Relaxed structures: In0.875Ga0.125As/In0.4375Al0.5625As0.875Sb0.125 on GaSb(001)

Each layer is strained to the substrate's lattice, and an alloy is one quasirandom cell.

A superlattice of the two layers (Al13As44Ga3In32Sb4), relaxed in r2SCAN:
96
Lattice="8.6394 0 0 0 8.6394 0 0 0 34.8854" pbc="T T T"
In 8.627 0.07 0.711
Ga 4.301 4.318 0.74
In 4.325 8.629 0.685
In 0.027 4.252 0.823
As 2.165 0.037 2.201
As 6.469 0.008 2.208
As 2.284 4.29 2.202
As 6.365 4.32 2.152
In 6.438 2.177 3.699
In 2.175 6.485 3.669
In 6.462 6.47 3.68
In 2.203 2.161 3.766
As 8.612 2.166 5.207
As 0.001 6.477 5.163
As 4.317 6.49 5.195
As 4.349 2.154 5.287
In 8.615 4.344 6.702
In 4.342 4.356 6.729
In 4.343 8.607 6.745
In 8.611 8.618 6.717
As 2.161 -0.001 8.203
As 2.151 4.325 8.176
As 6.487 4.424 8.266
As 6.473 8.532 8.293
In 2.177 2.176 9.685
In 6.468 2.17 9.679
In 2.171 6.468 9.691
Ga 6.467 6.464 9.689
As 4.422 6.395 11.13
As 8.535 6.497 11.064
As 0 2.142 11.15
As 4.328 2.251 11.211
Ga 4.359 4.339 12.557
In 8.611 4.344 12.569
In 4.343 8.624 12.603
In 8.617 8.615 12.64
As 2.267 4.352 13.909
As 6.381 4.318 14.003
As 2.178 8.623 14.104
As 6.462 0.009 14.154
In 2.192 2.238 15.492
In 2.212 6.413 15.545
In 6.45 2.211 15.598
In 6.437 6.437 15.573
As 0.039 2.206 17.028
As 0.014 6.434 16.999
As 4.281 2.293 17.101
As 4.315 6.363 17.131
In 4.248 0.021 18.461
Al 4.312 4.315 18.529
In 0.087 8.621 18.464
In 8.638 4.339 18.591
As 6.337 4.299 19.992
As 2.295 4.406 19.96
Sb 6.476 0.029 20.094
As 2.182 8.561 20.06
In 2.206 2.197 21.449
Al 6.332 6.351 21.388
Al 2.31 6.454 21.365
Al 6.437 2.301 21.48
Sb 8.635 6.362 22.71
As 8.535 2.288 22.8
As 4.43 2.173 22.927
As 4.332 6.465 22.854
In 8.565 0.065 24.23
Al 4.357 4.321 24.201
Al 4.374 8.635 24.2
Al 8.596 4.243 24.267
As 2.17 4.294 25.4
As 2.271 0.014 25.502
As 6.464 4.311 25.613
As 6.348 0.002 25.721
In 2.196 6.432 26.928
In 2.207 2.199 26.969
Al 6.439 2.188 26.994
Al 6.45 6.446 26.965
As 8.552 2.156 28.321
As 8.545 6.473 28.281
As 4.416 2.287 28.418
As 4.424 6.346 28.387
In 4.304 8.634 29.741
Al 4.365 4.319 29.832
In 8.588 4.336 29.831
In 0.014 8.611 29.821
As 2.271 4.4 31.163
As 6.361 4.303 31.329
As 2.202 8.548 31.3
Sb 6.432 0.011 31.495
Al 2.304 6.425 32.601
In 2.201 2.204 32.677
Al 6.437 2.317 32.825
Al 6.335 6.318 32.76
Sb 0.04 6.427 34.007
As 8.571 2.213 34.076
As 4.278 6.348 34.141
As 4.383 2.284 34.208
